Relaxed structures from a DFT study of interstitial Co in Al2O3 (R-3c)

They can include metastable forms and reference structures, such as a clean host or a free molecule. Learned potentials proposed many of the starting structures, and made any amorphous part.

A periodic cell (Al76CoO114, charge +2, net moment 3 μB), relaxed in DD-r2SCAN (32.2% exact exchange):
191
Lattice="4.7188 10.8976 -4.2966 7.0782 -9.5354 -4.2966 -11.797 -1.3622 -4.2966" pbc="T T T"
O -0.725 -1.477 -11.813
O 1.634 0.116 -11.817
O -0.925 1.347 -11.81
Al -0.009 -0.009 -10.97
Al 0.008 -2.716 -10.512
Al 2.361 1.33 -10.478
Al -2.366 1.363 -10.501
O -1.6 -5.372 -9.713
O -3.786 -4.098 -9.66
O 0.924 -4.072 -9.673
O -1.635 -2.841 -9.665
O 3.084 -2.835 -9.665
O -3.993 -1.255 -9.667
O 5.441 -1.252 -9.667
O 0.724 -1.248 -9.67
O -1.443 0.003 -9.668
O 3.275 -0.009 -9.667
O -3.995 1.25 -9.669
O 0.723 1.259 -9.665
O 5.437 1.252 -9.675
O -1.634 2.838 -9.675
O -3.805 4.087 -9.667
O -1.646 5.34 -9.667
O 3.068 2.806 -9.6
O 0.896 4.111 -9.6
Al -4.785 -5.403 -8.841
Al 0.071 -5.415 -8.844
Al 2.359 -1.368 -8.827
Al 7.075 -1.356 -8.834
Al -2.36 -1.338 -8.833
Al -4.712 2.723 -8.834
Al -0.021 2.714 -8.81
Al 4.736 2.712 -8.811
Al -2.364 6.813 -8.827
Co -2.36 -6.811 -8.593
Al 2.379 -4.076 -8.353
Al -4.715 -0.003 -8.359
Al 0.002 -0.006 -8.35
Al 4.721 -0.007 -8.352
Al 9.437 0.005 -8.359
Al -2.367 4.087 -8.351
Al -4.72 8.149 -8.353
Al -4.791 -8.208 -8.342
Al -2.353 -4.005 -8.348
Al 2.359 4.086 -8.199
O -0.933 -9.525 -7.526
O -3.12 -8.251 -7.473
O -5.422 -6.689 -7.526
O -0.742 -6.75 -7.479
O 1.438 -5.455 -7.522
O -3.221 -5.441 -7.481
O -5.433 -4.2 -7.521
O -0.724 -4.219 -7.527
O 4 -4.199 -7.518
O -3.09 -2.599 -7.514
O 1.635 -2.62 -7.519
O 6.359 -2.615 -7.511
O -5.636 -1.358 -7.515
O -0.916 -1.369 -7.524
O 3.804 -1.365 -7.517
O 8.52 -1.354 -7.519
O -3.082 -0.109 -7.521
O 1.637 -0.117 -7.522
O 6.355 -0.111 -7.519
O -5.433 1.471 -7.519
O -0.727 1.467 -7.518
O 4.006 1.466 -7.516
O 8.712 1.473 -7.521
O -3.275 2.724 -7.519
O 1.437 2.713 -7.49
O 6.17 2.724 -7.519
O -5.445 3.973 -7.511
O -0.734 3.971 -7.516
O 4.01 3.974 -7.491
O 8.721 3.979 -7.525
O -7.802 5.551 -7.521
O -3.084 5.561 -7.517
O 1.63 5.572 -7.491
O -5.636 6.807 -7.518
O -0.92 6.813 -7.523
O -3.086 8.066 -7.519
Al -7.086 -6.811 -6.679
Al 2.369 -6.814 -6.674
Al -4.722 -2.714 -6.674
Al 0.003 -2.719 -6.679
Al 4.716 -2.72 -6.685
Al 9.435 -2.693 -6.708
Al -7.05 1.35 -6.708
Al 2.366 1.34 -6.687
Al -2.365 1.359 -6.684
Al 7.082 1.359 -6.684
Al -4.714 5.448 -6.685
Al -0.023 5.453 -6.687
Al 4.734 5.466 -6.688
Al -2.357 9.529 -6.679
Al -2.362 -6.816 -6.359
Al 2.361 -9.541 -6.204
Al -4.748 -5.437 -6.181
Al 0.024 -5.431 -6.183
Al 4.708 -5.447 -6.215
Al -7.076 -1.373 -6.215
Al -2.356 -1.358 -6.204
Al 2.358 -1.368 -6.205
Al 7.075 -1.356 -6.211
Al -4.712 2.723 -6.21
Al -0.016 2.707 -6.202
Al 4.741 2.72 -6.202
Al -2.365 6.814 -6.205
Al 2.351 6.833 -6.203
Al 7.083 6.813 -6.205
O 3.077 -8.062 -5.372
O 0.904 -6.814 -5.371
O 5.639 -6.805 -5.367
O 3.077 -5.56 -5.374
O 7.819 -5.511 -5.41
O -8.716 -3.978 -5.368
O -3.989 -3.983 -5.371
O 0.728 -3.97 -5.371
O 5.424 -3.975 -5.375
O -6.162 -2.729 -5.374
O -1.445 -2.729 -5.379
O 3.272 -2.723 -5.368
O -8.708 -1.488 -5.375
O -3.995 -1.477 -5.372
O 0.722 -1.474 -5.371
O 5.447 -1.477 -5.365
O -6.365 0.112 -5.368
O -1.64 0.11 -5.371
O 3.085 0.105 -5.37
O -8.577 1.354 -5.408
O -3.81 1.36 -5.371
O 0.913 1.35 -5.372
O 5.638 1.36 -5.366
O -6.376 2.602 -5.364
O -1.642 2.61 -5.366
O 3.087 2.601 -5.398
O -4.003 4.194 -5.365
O 0.708 4.198 -5.398
O 5.452 4.202 -5.373
O -1.452 5.449 -5.37
O 3.281 5.46 -5.399
O 0.712 6.707 -5.373
O 5.445 6.706 -5.371
O 3.08 8.29 -5.367
O 0.914 9.537 -5.372
O -1.608 -5.559 -5.306
Al 2.359 4.087 -4.691
Al 4.698 -8.185 -4.537
Al -2.358 -4.066 -4.515
Al 2.363 -4.084 -4.531
Al -9.445 -0.082 -4.541
Al -4.699 -0.012 -4.537
Al -0.005 -0.006 -4.537
Al 4.724 -0.001 -4.538
Al -2.363 4.082 -4.538
Al 4.716 8.178 -4.539
Al 2.362 -6.807 -4.055
Al -4.725 -2.724 -4.054
Al 0.004 -2.719 -4.055
Al 4.698 -2.713 -4.056
Al 2.357 1.341 -4.078
Al -2.364 1.359 -4.062
Al -0.019 5.461 -4.078
Al 4.738 5.459 -4.079
Al -7.013 1.316 -4.048
O 1.607 2.834 -3.287
O 3.822 4.062 -3.289
O 1.65 5.366 -3.29
O 1.641 -5.335 -3.227
O -0.914 -4.075 -3.221
O 3.809 -4.085 -3.222
O -3.086 -2.83 -3.223
O 1.639 -2.835 -3.221
O -0.723 -1.251 -3.222
O -5.448 -1.248 -3.228
O 3.994 -1.248 -3.221
O -3.273 -0.002 -3.224
O 1.444 0.004 -3.214
O -0.729 1.245 -3.221
O -5.425 1.25 -3.217
O 3.988 1.258 -3.221
O -3.078 2.835 -3.219
O -0.906 4.089 -3.222
Al -2.359 -1.357 -2.388
Al 2.355 -1.367 -2.388
Al -0.025 2.706 -2.41
Al 2.361 4.091 -2.234
Al -0.004 -0.006 -1.913
O 0.915 -1.356 -1.068
O -1.636 -0.105 -1.074
O 0.723 1.494 -1.065

A periodic cell (Al76CoO114, charge +1, net moment 2 μB), relaxed in DD-r2SCAN (32.2% exact exchange):
191
Lattice="4.7188 10.8976 -4.2966 7.0782 -9.5354 -4.2966 -11.797 -1.3622 -4.2966" pbc="T T T"
O -0.719 -1.472 -11.815
O 1.637 0.111 -11.813
O -0.914 1.361 -11.815
Al 0.001 0.001 -10.977
Al 0.001 -2.723 -10.502
Al -2.357 1.364 -10.501
Al 2.342 1.373 -10.501
O -1.635 -5.342 -9.666
O 0.908 -4.09 -9.67
O -1.632 -2.839 -9.666
O 3.063 -2.838 -9.665
O 0.72 -1.251 -9.666
O -1.444 0.001 -9.668
O 3.261 0.006 -9.667
O 5.44 1.241 -9.669
O -3.996 1.255 -9.666
O 0.717 1.254 -9.665
O -1.638 2.834 -9.667
O 3.08 2.835 -9.666
O -3.807 4.087 -9.667
O 0.912 4.089 -9.661
O -1.639 5.335 -9.675
O -3.8 -4.095 -9.646
O 5.391 -1.28 -9.615
O -3.993 -1.244 -9.646
Al -4.725 -5.465 -8.833
Al 0.002 -5.45 -8.831
Al -2.344 -1.359 -8.833
Al 2.349 -1.362 -8.826
Al -4.721 2.727 -8.831
Al -0.004 2.722 -8.829
Al 4.717 2.728 -8.83
Al -2.379 6.795 -8.843
Al 7.077 -1.363 -8.579
Al -4.719 -8.177 -8.354
Al -2.349 -4.099 -8.352
Al 2.356 -4.086 -8.356
Al -4.715 0.016 -8.352
Al 0.001 0.002 -8.354
Al -2.366 4.078 -8.359
Al 2.359 4.082 -8.355
Al -4.724 8.174 -8.355
Al 4.695 0.008 -8.343
Al 9.456 0.015 -8.343
O -0.916 6.754 -7.57
O -0.926 -9.521 -7.52
O -3.088 -8.281 -7.515
O -5.444 -6.705 -7.519
O -0.723 -6.699 -7.519
O -3.274 -5.456 -7.519
O 1.444 -5.444 -7.52
O -5.447 -4.206 -7.539
O -0.722 -4.199 -7.517
O 3.997 -4.195 -7.524
O -3.074 -2.614 -7.539
O 1.635 -2.614 -7.518
O 6.365 -2.633 -7.469
O -5.639 -1.355 -7.539
O -0.911 -1.362 -7.519
O 3.801 -1.363 -7.51
O 8.533 -1.345 -7.469
O -3.077 -0.107 -7.519
O 1.636 -0.11 -7.518
O 6.333 -0.111 -7.469
O -5.442 1.475 -7.517
O -0.724 1.467 -7.515
O 3.991 1.476 -7.518
O 8.715 1.475 -7.51
O -3.276 2.723 -7.519
O 1.443 2.725 -7.516
O 6.164 2.721 -7.524
O -5.447 3.973 -7.52
O -0.731 3.959 -7.52
O 3.996 3.975 -7.519
O 8.714 3.976 -7.518
O -7.805 5.559 -7.524
O -3.095 5.552 -7.518
O 1.636 5.569 -7.516
O -5.635 6.81 -7.519
O -3.074 8.057 -7.516
Al -4.72 -2.725 -6.796
Al -7.083 -6.814 -6.684
Al -2.358 -6.812 -6.683
Al 2.36 -6.792 -6.684
Al 0.003 -2.727 -6.684
Al 4.703 -2.732 -6.669
Al 9.45 -2.734 -6.669
Al -7.079 1.366 -6.684
Al -2.361 1.364 -6.683
Al 2.356 1.363 -6.68
Al 7.078 1.378 -6.669
Al -4.738 5.44 -6.684
Al 0.003 5.394 -6.686
Al 4.734 5.437 -6.684
Al -2.409 9.558 -6.686
Co -0.001 8.173 -6.444
Al 2.354 -9.482 -6.202
Al -4.721 -5.465 -6.219
Al 0.001 -5.45 -6.209
Al 4.718 -5.452 -6.206
Al -7.092 -1.354 -6.219
Al -2.346 -1.356 -6.219
Al 2.354 -1.361 -6.205
Al -9.438 2.72 -6.205
Al -4.72 2.726 -6.208
Al -0.003 2.704 -6.204
Al 4.715 2.725 -6.205
Al -2.405 6.78 -6.202
Al 2.407 6.787 -6.202
Al 7.075 6.809 -6.209
Al 7.077 -1.363 -6.092
O 3.088 -8.046 -5.369
O 0.914 -6.812 -5.372
O 5.634 -6.811 -5.37
O -1.634 -5.564 -5.37
O 3.081 -5.554 -5.374
O 7.8 -5.562 -5.372
O -8.721 -3.978 -5.37
O -3.976 -3.976 -5.419
O 0.721 -3.978 -5.37
O 5.435 -3.98 -5.369
O -6.176 -2.743 -5.419
O -1.444 -2.724 -5.378
O 3.269 -2.725 -5.369
O -8.713 -1.474 -5.364
O -4.008 -1.455 -5.419
O 0.723 -1.473 -5.37
O -6.358 0.112 -5.378
O -1.64 0.108 -5.364
O 3.079 0.112 -5.372
O -8.525 1.363 -5.37
O -3.804 1.367 -5.37
O 0.913 1.357 -5.368
O 5.632 1.369 -5.369
O -6.355 2.614 -5.37
O -1.638 2.613 -5.369
O 3.081 2.611 -5.37
O -3.997 4.198 -5.372
O 0.721 4.183 -5.37
O 5.445 4.194 -5.374
O 3.284 5.434 -5.369
O -1.437 5.453 -5.372
O 5.439 6.699 -5.372
O 3.072 8.289 -5.372
O 5.431 -1.474 -5.349
O 0.77 6.671 -5.318
O 0.913 9.591 -5.318
Al 4.723 -8.166 -4.53
Al -2.337 -4.096 -4.546
Al 2.356 -4.089 -4.535
Al -9.439 0.003 -4.533
Al -4.724 0.024 -4.546
Al 0.002 -0.002 -4.533
Al 4.706 0.012 -4.536
Al -2.364 4.083 -4.533
Al 2.363 4.077 -4.529
Al 4.722 8.171 -4.534
Al -4.72 -2.725 -4.31
Al 2.361 -6.81 -4.059
Al 0.009 -2.725 -4.062
Al 4.701 -2.729 -4.055
Al -7.084 1.37 -4.062
Al -2.357 1.365 -4.058
Al 2.355 1.363 -4.057
Al 4.718 5.445 -4.059
Al 0.003 5.424 -4.046
O -3.034 -2.807 -3.274
O -5.491 -1.223 -3.273
O 1.64 -5.341 -3.224
O -0.904 -4.094 -3.221
O 3.801 -4.088 -3.22
O 1.637 -2.837 -3.222
O -0.706 -1.25 -3.223
O 3.989 -1.249 -3.222
O -3.284 -0.005 -3.22
O 1.449 0.002 -3.218
O -0.724 1.25 -3.22
O -5.442 1.264 -3.221
O 3.993 1.254 -3.223
O -3.083 2.835 -3.223
O 1.634 2.834 -3.222
O -0.917 4.081 -3.221
O 3.804 4.085 -3.222
O 1.637 5.336 -3.214
Al 2.356 -1.364 -2.386
Al -2.316 -1.332 -2.39
Al -0.001 2.721 -2.383
Al 0.017 0.008 -1.908
O 0.914 -1.362 -1.072
O -1.626 -0.105 -1.074
O 0.726 1.475 -1.071

A periodic cell (Al76CoO114, charge +3), relaxed in r2SCAN:
191
Lattice="4.7594 10.9914 -4.332 7.1392 -9.6175 -4.332 -11.8986 -1.3739 -4.332" pbc="T T T"
O -0.734 -1.493 -11.909
O 1.643 0.14 -11.911
O -0.926 1.368 -11.91
Al -0.013 -0.006 -11.064
Al 0.012 -2.742 -10.596
Al -2.384 1.377 -10.587
Al 2.409 1.317 -10.539
O -4.022 -1.266 -9.75
O 0.733 -1.256 -9.751
O -1.449 0.004 -9.752
O -4.027 1.261 -9.754
O 0.741 1.289 -9.768
O 5.481 1.261 -9.757
O -1.649 2.865 -9.757
O -1.632 -5.505 -9.716
O -3.808 -4.128 -9.746
O 0.925 -4.117 -9.749
O -1.644 -2.889 -9.749
O 3.107 -2.866 -9.74
O 5.488 -1.266 -9.748
O 3.311 -0.023 -9.738
O 3.093 2.828 -9.691
O -3.841 4.122 -9.748
O 0.902 4.15 -9.691
O -1.676 5.387 -9.738
Al 0.09 -5.477 -8.91
Al -4.822 -5.427 -8.91
Al -2.377 -1.35 -8.911
Al 2.38 -1.388 -8.894
Al 7.135 -1.365 -8.914
Al -4.75 2.746 -8.914
Al -0.022 2.738 -8.886
Al 4.778 2.733 -8.886
Al -2.392 6.875 -8.894
Co -2.38 -6.87 -8.664
Al -4.851 -8.263 -8.418
Al 2.402 -4.113 -8.417
Al -2.351 -4.034 -8.418
Al -4.748 -0.007 -8.434
Al 0.005 -0.008 -8.418
Al 4.763 -0.009 -8.413
Al 9.518 0.013 -8.434
Al -2.39 4.123 -8.413
Al -4.763 8.219 -8.417
Al 2.379 4.121 -8.252
O -0.952 -9.612 -7.581
O -3.128 -8.235 -7.612
O -0.824 -6.835 -7.612
O -5.469 -6.736 -7.581
O -3.188 -5.54 -7.612
O 1.436 -5.517 -7.579
O -0.72 -4.263 -7.581
O -5.46 -4.242 -7.579
O 4.038 -4.239 -7.576
O -3.112 -2.631 -7.578
O 1.652 -2.646 -7.577
O 6.416 -2.636 -7.57
O -5.686 -1.367 -7.577
O -0.922 -1.386 -7.594
O 3.838 -1.378 -7.573
O 8.587 -1.351 -7.589
O -3.105 -0.116 -7.588
O 1.653 -0.118 -7.586
O 6.409 -0.109 -7.58
O -5.464 1.482 -7.589
O -0.729 1.478 -7.587
O 4.039 1.48 -7.58
O 8.791 1.491 -7.588
O -3.299 2.747 -7.58
O 1.449 2.736 -7.555
O 6.222 2.752 -7.587
O -5.491 4.004 -7.57
O -0.738 4.005 -7.58
O 4.044 4.009 -7.555
O 8.8 4.016 -7.594
O -7.881 5.58 -7.56
O -3.113 5.608 -7.573
O 1.644 5.619 -7.555
O -5.691 6.865 -7.576
O -0.929 6.87 -7.586
O -3.118 8.135 -7.577
Al 9.489 -2.692 -6.789
Al -7.076 1.371 -6.789
Al -7.157 -6.87 -6.734
Al 2.39 -6.878 -6.732
Al -4.759 -2.735 -6.732
Al 0.008 -2.733 -6.734
Al 4.76 -2.743 -6.74
Al -2.382 1.366 -6.748
Al 2.387 1.351 -6.743
Al 7.146 1.376 -6.748
Al -4.756 5.492 -6.74
Al -0.024 5.5 -6.743
Al 4.775 5.513 -6.743
Al -2.371 9.602 -6.734
Al -2.38 -6.87 -6.403
Al 2.378 -9.623 -6.255
Al 4.748 -5.489 -6.264
Al -7.141 -1.388 -6.264
Al -2.375 -1.373 -6.255
Al 7.13 -1.359 -6.262
Al -4.742 2.748 -6.262
Al -0.016 2.73 -6.252
Al 4.782 2.743 -6.252
Al 2.372 6.892 -6.252
Al -4.823 -5.493 -6.207
Al 0.033 -5.443 -6.207
Al 2.384 -1.38 -6.248
Al -2.387 6.867 -6.248
Al 7.14 6.877 -6.248
O 3.1 -8.127 -5.42
O 0.892 -6.873 -5.436
O 5.702 -6.849 -5.417
O -1.617 -5.605 -5.359
O 3.1 -5.607 -5.419
O 7.962 -5.531 -5.384
O -8.795 -4.006 -5.408
O -4.014 -4.035 -5.436
O 0.743 -3.991 -5.406
O 5.481 -4.01 -5.417
O -6.214 -2.756 -5.419
O -1.454 -2.753 -5.425
O 3.307 -2.746 -5.408
O -8.788 -1.492 -5.417
O -4.032 -1.496 -5.42
O 0.731 -1.484 -5.416
O 5.498 -1.492 -5.402
O -6.44 0.12 -5.417
O -1.654 0.108 -5.422
O 3.114 0.108 -5.408
O -8.711 1.417 -5.384
O -3.845 1.367 -5.418
O 0.921 1.364 -5.415
O 5.687 1.373 -5.41
O -6.431 2.613 -5.414
O -1.655 2.631 -5.41
O 3.114 2.623 -5.44
O -4.041 4.227 -5.402
O 0.714 4.234 -5.44
O 5.496 4.238 -5.415
O -1.464 5.491 -5.408
O 3.309 5.507 -5.44
O 0.72 6.763 -5.415
O 5.487 6.765 -5.408
O 3.105 8.36 -5.41
O 0.92 9.621 -5.422
Al 2.379 4.121 -4.743
Al 4.736 -8.253 -4.579
Al -2.377 -4.099 -4.554
Al 2.39 -4.115 -4.562
Al -9.549 -0.088 -4.578
Al -4.741 -0.015 -4.579
Al -0.007 -0.008 -4.582
Al 4.768 0 -4.578
Al -2.385 4.113 -4.578
Al 4.754 8.251 -4.578
Al 2.383 -6.862 -4.086
Al -4.769 -2.749 -4.086
Al 0.005 -2.741 -4.081
Al 4.74 -2.733 -4.085
Al -7.078 1.304 -4.086
Al -2.392 1.366 -4.102
Al 2.376 1.35 -4.109
Al -0.019 5.509 -4.109
Al 4.78 5.504 -4.109
O 1.654 -5.379 -3.254
O -3.115 -2.857 -3.255
O -5.499 -1.257 -3.262
O -3.308 -0.002 -3.256
O -0.744 1.242 -3.257
O 1.616 2.857 -3.304
O 3.856 4.093 -3.304
O 1.665 5.415 -3.304
O -0.922 -4.112 -3.248
O 3.844 -4.116 -3.245
O 1.653 -2.857 -3.241
O -0.732 -1.265 -3.248
O 4.031 -1.253 -3.244
O 1.453 0.005 -3.238
O -5.482 1.262 -3.246
O 4.013 1.286 -3.228
O -3.101 2.858 -3.245
O -0.893 4.124 -3.228
Al -0.035 2.694 -2.457
Al -2.386 -1.369 -2.416
Al 2.374 -1.376 -2.408
Al 2.379 4.121 -2.26
Al -0.009 -0.016 -1.93
O 0.921 -1.363 -1.07
O -1.653 -0.103 -1.086
O 0.719 1.514 -1.082

A periodic cell (Al76CoO114, charge +2, net moment 3 μB), relaxed in r2SCAN:
191
Lattice="4.7594 10.9914 -4.332 7.1392 -9.6175 -4.332 -11.8986 -1.3739 -4.332" pbc="T T T"
O -0.732 -1.489 -11.91
O 1.648 0.114 -11.913
O -0.934 1.359 -11.907
Al -0.01 -0.009 -11.063
Al 0.009 -2.74 -10.596
Al 2.382 1.339 -10.562
Al -2.386 1.375 -10.586
O -1.61 -5.409 -9.789
O 0.933 -4.108 -9.752
O 5.484 1.263 -9.754
O -1.649 2.862 -9.755
O -3.82 -4.131 -9.742
O -1.649 -2.863 -9.746
O 3.111 -2.86 -9.743
O -4.027 -1.265 -9.747
O 0.731 -1.259 -9.749
O 5.488 -1.263 -9.747
O -1.455 0.004 -9.748
O 3.304 -0.01 -9.745
O -4.03 1.261 -9.749
O 0.73 1.269 -9.745
O 3.095 2.83 -9.683
O -3.838 4.122 -9.747
O 0.904 4.145 -9.684
O -1.661 5.386 -9.745
Al 0.072 -5.464 -8.918
Al -4.824 -5.447 -8.915
Al 2.38 -1.38 -8.901
Al 7.136 -1.367 -8.91
Al -2.38 -1.349 -8.908
Al -4.753 2.747 -8.91
Al -0.021 2.737 -8.886
Al 4.777 2.735 -8.887
Al -2.385 6.872 -8.901
Co -2.38 -6.87 -8.664
Al -4.833 -8.276 -8.409
Al 2.4 -4.111 -8.419
Al -2.369 -4.04 -8.419
Al -4.755 -0.003 -8.426
Al 0.002 -0.006 -8.417
Al 4.761 -0.007 -8.418
Al 9.518 0.006 -8.426
Al -2.387 4.122 -8.418
Al -4.76 8.218 -8.419
Al 2.379 4.121 -8.267
O -0.941 -9.609 -7.586
O -5.471 -6.745 -7.586
O 1.452 -5.502 -7.584
O -0.728 -4.253 -7.588
O -5.48 -4.236 -7.583
O 4.035 -4.235 -7.579
O -3.116 -2.622 -7.577
O 1.65 -2.642 -7.58
O 6.414 -2.637 -7.573
O -5.684 -1.37 -7.577
O -0.923 -1.38 -7.586
O 3.837 -1.376 -7.578
O 8.593 -1.365 -7.582
O -3.108 -0.11 -7.583
O 1.652 -0.118 -7.583
O 6.41 -0.112 -7.58
O -5.479 1.483 -7.582
O -0.732 1.48 -7.581
O 4.039 1.479 -7.578
O 8.787 1.486 -7.584
O -3.302 2.747 -7.58
O 1.449 2.736 -7.553
O 6.222 2.748 -7.582
O -5.491 4.007 -7.573
O -0.739 4.005 -7.579
O 4.044 4.009 -7.554
O 8.795 4.013 -7.587
O -7.87 5.6 -7.582
O -3.11 5.608 -7.578
O 1.644 5.619 -7.554
O -5.685 6.865 -7.579
O -0.928 6.871 -7.585
O -3.113 8.134 -7.58
O -3.151 -8.331 -7.539
O -0.743 -6.806 -7.547
O -3.25 -5.485 -7.55
Al 9.515 -2.713 -6.766
Al -7.108 1.362 -6.767
Al -7.148 -6.869 -6.736
Al 2.39 -6.873 -6.732
Al -4.762 -2.737 -6.732
Al 0.004 -2.741 -6.736
Al 4.757 -2.743 -6.741
Al -2.385 1.371 -6.742
Al 2.387 1.352 -6.743
Al 7.143 1.371 -6.742
Al -4.754 5.494 -6.741
Al -0.023 5.5 -6.744
Al 4.774 5.513 -6.744
Al -2.377 9.61 -6.735
Al -2.382 -6.877 -6.419
Al 2.381 -9.623 -6.254
Al 4.749 -5.493 -6.263
Al -7.138 -1.385 -6.263
Al -2.376 -1.37 -6.254
Al 2.379 -1.38 -6.253
Al 7.135 -1.367 -6.26
Al -4.752 2.747 -6.26
Al -0.016 2.73 -6.251
Al 4.781 2.743 -6.252
Al -2.385 6.872 -6.253
Al 2.371 6.891 -6.252
Al 7.144 6.872 -6.254
Al -4.792 -5.485 -6.229
Al 0.025 -5.474 -6.231
O 3.103 -8.131 -5.416
O 0.911 -6.872 -5.417
O 5.686 -6.864 -5.412
O -1.624 -5.607 -5.355
O 3.103 -5.607 -5.418
O 7.881 -5.56 -5.449
O -8.792 -4.012 -5.412
O -4.024 -4.018 -5.417
O 0.735 -4.003 -5.414
O 5.472 -4.009 -5.419
O -6.215 -2.752 -5.418
O -1.457 -2.752 -5.423
O 3.301 -2.746 -5.412
O -8.784 -1.501 -5.418
O -4.03 -1.491 -5.417
O 0.729 -1.486 -5.415
O 5.493 -1.49 -5.408
O -6.42 0.113 -5.413
O -1.654 0.111 -5.416
O 3.111 0.107 -5.413
O -8.649 1.362 -5.445
O -3.843 1.371 -5.415
O 0.921 1.363 -5.415
O 5.686 1.372 -5.411
O -6.429 2.623 -5.41
O -1.656 2.632 -5.41
O 3.114 2.624 -5.441
O -4.037 4.23 -5.409
O 0.715 4.234 -5.441
O 5.498 4.238 -5.417
O -1.464 5.495 -5.414
O 3.309 5.507 -5.442
O 0.719 6.764 -5.417
O 5.491 6.763 -5.415
O 3.107 8.361 -5.412
O 0.922 9.619 -5.417
Al 2.379 4.122 -4.729
Al 4.738 -8.255 -4.576
Al -2.378 -4.101 -4.556
Al 2.384 -4.119 -4.57
Al -9.53 -0.082 -4.576
Al -4.74 -0.013 -4.576
Al -0.005 -0.006 -4.577
Al 4.765 -0.001 -4.577
Al -2.384 4.117 -4.577
Al 4.756 8.249 -4.578
Al 2.383 -6.865 -4.086
Al -4.766 -2.748 -4.086
Al 0.004 -2.742 -4.086
Al 4.739 -2.736 -4.087
Al -7.076 1.325 -4.081
Al -2.385 1.371 -4.094
Al 2.377 1.353 -4.107
Al -0.019 5.508 -4.108
Al 4.779 5.506 -4.109
O 1.655 -5.381 -3.253
O -3.112 -2.855 -3.25
O -5.494 -1.259 -3.255
O -3.302 -0.002 -3.252
O 1.623 2.858 -3.309
O 3.854 4.098 -3.311
O 1.663 5.413 -3.312
O -0.922 -4.112 -3.248
O 3.842 -4.12 -3.248
O 1.652 -2.859 -3.247
O -0.73 -1.262 -3.249
O 4.029 -1.258 -3.247
O 1.456 0.004 -3.24
O -5.473 1.261 -3.244
O -0.736 1.255 -3.249
O 4.023 1.27 -3.246
O -3.104 2.859 -3.245
O -0.912 4.124 -3.247
Al -2.38 -1.369 -2.41
Al 2.375 -1.378 -2.409
Al -0.026 2.726 -2.432
Al 2.381 4.128 -2.244
Al -0.005 -0.007 -1.927
O 0.922 -1.368 -1.077
O -1.651 -0.107 -1.084
O 0.727 1.505 -1.076
